Relaxed crystal structures

ScO (Fm-3m), relaxed in PBEsol:
{"group": "Fm-3m", "cell": {"a": 4.412}, "sites": [["Sc", "4a", 0, 0, 0], ["O", "4b", 0.5, 0.5, 0.5]]}

SrSc3O5 (Cmcm), relaxed in r2SCAN:
{"group": "Cmcm", "cell": {"a": 3.167, "b": 10.447, "c": 13.403}, "sites": [["Sr", "4c", 0, 0.5147, 0.25], ["Sc", "4a", 0, 0, 0], ["Sc", "8f", 0, 0.2618, 0.109], ["O", "4c", 0, 0.1939, 0.25], ["O", "8f", 0, 0.3601, 0.5482], ["O", "8f", 0, 0.1018, 0.6325]]}

BaSc3O5 (Cmcm), relaxed in r2SCAN:
{"group": "Cmcm", "cell": {"a": 3.222, "b": 10.588, "c": 13.71}, "sites": [["Ba", "4c", 0, 0.5155, 0.25], ["Sc", "4a", 0, 0, 0], ["Sc", "8f", 0, 0.2622, 0.1069], ["O", "4c", 0, 0.2111, 0.25], ["O", "8f", 0, 0.3612, 0.5495], ["O", "8f", 0, 0.1068, 0.6248]]}

LaSc3O5 (Cmcm), relaxed in r2SCAN:
{"group": "Cmcm", "cell": {"a": 3.192, "b": 10.464, "c": 13.368}, "sites": [["La", "4c", 0, 0.5179, 0.25], ["Sc", "4a", 0, 0, 0], ["Sc", "8f", 0, 0.2642, 0.1052], ["O", "4c", 0, 0.1967, 0.25], ["O", "8f", 0, 0.3636, 0.5491], ["O", "8f", 0, 0.1012, 0.6361]]}

Y2Sc3O7 (C2/m), relaxed in r2SCAN:
{"group": "C2/m", "cell": {"a": 10.293, "b": 3.126, "c": 9.177, "beta": 105.73}, "sites": [["Sc", "2a", 0, 0, 0], ["Sc", "4i", 0.1099, 0, 0.4218], ["Y", "4i", 0.3057, 0, 0.1969], ["O", "2d", 0, 0.5, 0.5], ["O", "4i", 0.0318, 0, 0.7848], ["O", "4i", 0.2611, 0, 0.6356], ["O", "4i", 0.3486, 0, 0.9511]]}

Sc3O4 (Cmcm), relaxed in r2SCAN:
{"group": "Cmcm", "cell": {"a": 2.994, "b": 10.199, "c": 10.148}, "sites": [["Sc", "4c", 0, 0.3753, 0.25], ["Sc", "8f", 0, 0.1283, 0.073], ["O", "4c", 0, 0.0262, 0.25], ["O", "8f", 0, 0.2239, 0.6192], ["O", "4b", 0, 0.5, 0]]}

Lu2Sc3O7 (C2/m), relaxed in r2SCAN:
{"group": "C2/m", "cell": {"a": 10.241, "b": 3.084, "c": 9.091, "beta": 105.56}, "sites": [["Sc", "2a", 0, 0, 0], ["Sc", "4i", 0.1092, 0, 0.4208], ["Lu", "4i", 0.3045, 0, 0.195], ["O", "2d", 0, 0.5, 0.5], ["O", "4i", 0.0366, 0, 0.7856], ["O", "4i", 0.2598, 0, 0.6388], ["O", "4i", 0.3459, 0, 0.9497]]}

Ca2Sc5O9 (C2/m), relaxed in r2SCAN:
{"group": "C2/m", "cell": {"a": 10.317, "b": 3.102, "c": 12.06, "beta": 102.46}, "sites": [["Ca", "4i", 0.5591, 0, 0.2856], ["Sc", "2a", 0, 0, 0], ["Sc", "4i", 0.7712, 0, 0.1271], ["Sc", "4i", 0.8518, 0, 0.4389], ["O", "4i", 0.8934, 0, 0.2784], ["O", "4i", 0.3728, 0, 0.052], ["O", "4i", 0.1383, 0, 0.1539], ["O", "4i", 0.2065, 0, 0.4024], ["O", "2d", 0, 0.5, 0.5]]}

Sr2Sc5O9 (C2/m), relaxed in r2SCAN:
{"group": "C2/m", "cell": {"a": 10.441, "b": 3.168, "c": 12.304, "beta": 102.49}, "sites": [["Sr", "4i", 0.5575, 0, 0.2823], ["Sc", "2a", 0, 0, 0], ["Sc", "4i", 0.7702, 0, 0.1238], ["Sc", "4i", 0.8507, 0, 0.4403], ["O", "4i", 0.8778, 0, 0.2775], ["O", "4i", 0.3748, 0, 0.0542], ["O", "4i", 0.14, 0, 0.1467], ["O", "4i", 0.2105, 0, 0.4071], ["O", "2d", 0, 0.5, 0.5]]}

La2Sc3O7 (C2/m), relaxed in r2SCAN:
{"group": "C2/m", "cell": {"a": 10.497, "b": 3.236, "c": 9.489, "beta": 106.01}, "sites": [["Sc", "2a", 0, 0, 0], ["Sc", "4i", 0.1124, 0, 0.4244], ["La", "4i", 0.3086, 0, 0.2019], ["O", "2d", 0, 0.5, 0.5], ["O", "4i", 0.0156, 0, 0.7825], ["O", "4i", 0.2646, 0, 0.6253], ["O", "4i", 0.3565, 0, 0.958]]}

Lu4Sc11O21 (P-1), relaxed in PBEsol:
{"group": "P-1", "cell": {"a": 6.823, "b": 6.827, "c": 9.502, "alpha": 88.57, "beta": 113.81, "gamma": 83.97}, "sites": [["Sc", "1e", 0.5, 0.5, 0], ["Sc", "2i", 0.8315, 0.1656, -0.0003], ["Sc", "2i", 0.4168, 0.8056, 0.4176], ["Sc", "2i", 0.082, 0.1359, 0.4203], ["Sc", "2i", 0.749, 0.4672, 0.4205], ["Sc", "2i", 0.5286, 0.0743, 0.1827], ["Lu", "2i", 0.2047, 0.4026, 0.1946], ["Lu", "2i", 0.8719, 0.7432, 0.2007], ["O", "1h", 0.5, 0.5, 0.5], ["O", "2i", 0.1543, 0.8297, 0.4872], ["O", "2i", 0.4618, 0.6186, 0.7858], ["O", "2i", 0.1438, 0.936, 0.7856], ["O", "2i", 0.7968, 0.2761, 0.7866], ["O", "2i", 0.6387, 0.8817, 0.6407], ["O", "2i", 0.3102, 0.2119, 0.6405], ["O", "2i", 0.9731, 0.5491, 0.6383], ["O", "2i", 0.8269, 0.8645, 0.9493], ["O", "2i", 0.4934, 0.1932, 0.949], ["O", "2i", 0.1635, 0.5279, 0.949]]}

Lu2Sc3O7 (C2/m), relaxed in PBEsol:
{"group": "C2/m", "cell": {"a": 10.186, "b": 3.069, "c": 9.041, "beta": 105.56}, "sites": [["Sc", "2a", 0, 0, 0], ["Sc", "4i", 0.1094, 0, 0.4208], ["Lu", "4i", 0.3045, 0, 0.195], ["O", "2d", 0, 0.5, 0.5], ["O", "4i", 0.0361, 0, 0.7853], ["O", "4i", 0.2602, 0, 0.6391], ["O", "4i", 0.3459, 0, 0.9498]]}

Lu2Sc3O7 (Cm), relaxed in r2SCAN:
{"group": "Cm", "cell": {"a": 10.336, "b": 3.075, "c": 9.127, "beta": 106.13}, "sites": [["Lu", "2a", 0, 0, 0], ["Lu", "2a", 0.3079, 0, 0.2103], ["Sc", "2a", 0.6987, 0, 0.8141], ["Sc", "2a", 0.1077, 0, 0.43], ["Sc", "2a", 0.8894, 0, 0.5864], ["O", "2a", 0.4902, 0, 0.4955], ["O", "2a", 0.0482, 0, 0.7831], ["O", "2a", 0.9624, 0, 0.2228], ["O", "2a", 0.2609, 0, 0.6455], ["O", "2a", 0.7364, 0, 0.3684], ["O", "2a", 0.3407, 0, 0.948], ["O", "2a", 0.6625, 0, 0.0572]]}

Y3Sc7O14 (Cm), relaxed in r2SCAN:
{"group": "Cm", "cell": {"a": 10.247, "b": 3.098, "c": 18.245, "beta": 105.68}, "sites": [["Sc", "2a", 0, 0, 0], ["Sc", "2a", 0.0027, 0, 0.506], ["Sc", "2a", 0.1115, 0, 0.2136], ["Sc", "2a", 0.8922, 0, 0.2932], ["Sc", "2a", 0.1089, 0, 0.7187], ["Sc", "2a", 0.8889, 0, 0.7976], ["Sc", "2a", 0.6988, 0, 0.9121], ["Y", "2a", 0.3078, 0, 0.1012], ["Y", "2a", 0.6976, 0, 0.4069], ["Y", "2a", 0.309, 0, 0.6074], ["O", "2a", 0.5006, 0, 0.2525], ["O", "2a", 0.4902, 0, 0.7513], ["O", "2a", 0.0334, 0, 0.397], ["O", "2a", 0.9713, 0, 0.1092], ["O", "2a", 0.0468, 0, 0.8961], ["O", "2a", 0.9706, 0, 0.6134], ["O", "2a", 0.2624, 0, 0.3217], ["O", "2a", 0.7409, 0, 0.1847], ["O", "2a", 0.2608, 0, 0.8266], ["O", "2a", 0.737, 0, 0.6898], ["O", "2a", 0.3515, 0, 0.4808], ["O", "2a", 0.6551, 0, 0.0252], ["O", "2a", 0.3474, 0, 0.9767], ["O", "2a", 0.6545, 0, 0.5309]]}

Y3Sc7O14 (Cm), relaxed in PBEsol:
{"group": "Cm", "cell": {"a": 10.189, "b": 3.079, "c": 18.128, "beta": 105.67}, "sites": [["Sc", "2a", 0, 0, 0], ["Sc", "2a", 0.0024, 0, 0.506], ["Sc", "2a", 0.1114, 0, 0.2136], ["Sc", "2a", 0.8918, 0, 0.2932], ["Sc", "2a", 0.1084, 0, 0.7186], ["Sc", "2a", 0.8883, 0, 0.7976], ["Sc", "2a", 0.6988, 0, 0.912], ["Y", "2a", 0.3076, 0, 0.1012], ["Y", "2a", 0.6975, 0, 0.407], ["Y", "2a", 0.3086, 0, 0.6074], ["O", "2a", 0.5001, 0, 0.2523], ["O", "2a", 0.4895, 0, 0.7512], ["O", "2a", 0.033, 0, 0.397], ["O", "2a", 0.9713, 0, 0.1092], ["O", "2a", 0.0469, 0, 0.8959], ["O", "2a", 0.9705, 0, 0.6135], ["O", "2a", 0.2625, 0, 0.3219], ["O", "2a", 0.7403, 0, 0.1844], ["O", "2a", 0.2607, 0, 0.8271], ["O", "2a", 0.7363, 0, 0.6896], ["O", "2a", 0.351, 0, 0.4808], ["O", "2a", 0.6552, 0, 0.0251], ["O", "2a", 0.3471, 0, 0.9766], ["O", "2a", 0.6546, 0, 0.531]]}

Y3Sc7O14 (P1), relaxed in r2SCAN:
{"group": "P1", "cell": {"a": 6.921, "b": 5.354, "c": 9.647, "alpha": 98.83, "beta": 114.04, "gamma": 59.04}, "sites": [["Sc", "1a", 0, 0, 0], ["Sc", "1a", 0.4993, 0.5008, -0.0005], ["Sc", "1a", 0.263, 0.9594, 0.4131], ["Sc", "1a", 0.7597, 0.4571, 0.4171], ["Sc", "1a", 0.7302, 0.05, 0.5742], ["Sc", "1a", 0.2318, 0.5482, 0.573], ["Sc", "1a", 0.2376, 0.3656, 0.1738], ["Y", "1a", 0.7508, 0.8603, 0.197], ["Y", "1a", 0.7418, 0.6392, 0.7946], ["Y", "1a", 0.2469, 0.1422, 0.7999], ["O", "1a", -0.0051, 0.0018, 0.4921], ["O", "1a", 0.509, 0.5121, 0.5107], ["O", "1a", 0.4035, 0.6567, 0.7836], ["O", "1a", 0.9088, 0.1513, 0.783], ["O", "1a", 0.5729, 0.3498, 0.2121], ["O", "1a", 0.0994, 0.8196, 0.2122], ["O", "1a", 0.4443, 0.0786, 0.6316], ["O", "1a", 0.9474, 0.5756, 0.6318], ["O", "1a", 0.5438, 0.9351, 0.3588], ["O", "1a", 0.0502, 0.4243, 0.3585], ["O", "1a", 0.6481, 0.0477, 0.9489], ["O", "1a", 0.1469, 0.5429, 0.9502], ["O", "1a", 0.3464, 0.9596, 0.0485], ["O", "1a", 0.8541, 0.4491, 0.0489]]}

Y3Sc7O14 (Amm2), relaxed in r2SCAN:
{"group": "Amm2", "cell": {"a": 17.61, "b": 3.094, "c": 10.241}, "sites": [["Y", "2a", 0, 0, 0.745], ["Y", "4c", 0.2034, 0, 0.2588], ["Sc", "4c", 0.1052, 0, 0.0018], ["Sc", "4c", 0.3175, 0, 0.0098], ["Sc", "4c", 0.3984, 0, 0.7522], ["Sc", "2b", 0.5, 0, 0.5033], ["O", "2a", 0, 0, 0.0873], ["O", "4c", 0.0798, 0, 0.3622], ["O", "4c", 0.1317, 0, 0.6396], ["O", "4c", 0.2144, 0, 0.918], ["O", "4c", 0.2904, 0, 0.6538], ["O", "4c", 0.3598, 0, 0.3838], ["O", "4c", 0.4259, 0, 0.1073], ["O", "2b", 0.5, 0, 0.8565]]}
